Relaxed point defects in Y6Ni16SnGe6 (Fm-3m)

Each is one defect in a periodic cell, named by the atoms that it adds and removes. Nearby atoms may have rearranged, and its site needn't be the most stable one. Unless it was free, the lattice is the bulk crystal's, which may come from another functional.

One interstitial H atom (Ge6HNi16SnY6), relaxed in r2SCAN with the lattice free:
30
Lattice="5.9685 0 -5.9685 -5.9685 -5.9685 0 0 5.9685 -5.9685" pbc="T T T"
Ge 2.959 2.957 -11.917
H 5.944 5.941 -11.917
Ni 2.036 2.034 -9.856
Ni 3.883 3.881 -9.856
Y -0.025 -0.027 -9.372
Ge 2.959 -0.027 -8.933
Ge -0.025 2.957 -8.933
Ge 5.944 2.957 -8.933
Ge 2.959 5.941 -8.933
Ni 3.883 2.034 -8.009
Ni 2.036 3.881 -8.009
Ni -1.53 -1.533 -7.454
Ni 1.481 -1.533 -7.454
Ni -1.53 1.478 -7.454
Ni 1.481 1.478 -7.454
Y -0.025 -3.45 -5.949
Y -3.448 -0.027 -5.949
Sn -0.025 -0.027 -5.949
Y 3.398 -0.027 -5.949
Ge 2.959 2.957 -5.949
Y -0.025 3.396 -5.949
Ni -1.53 -1.533 -4.443
Ni 1.481 -1.533 -4.443
Ni -1.53 1.478 -4.443
Ni 1.481 1.478 -4.443
Ni -2.086 -3.935 -3.888
Ni -3.933 -2.088 -3.888
Y -0.025 -0.027 -2.525
Ni -3.933 -3.935 -2.041
Ni -2.086 -2.088 -2.041
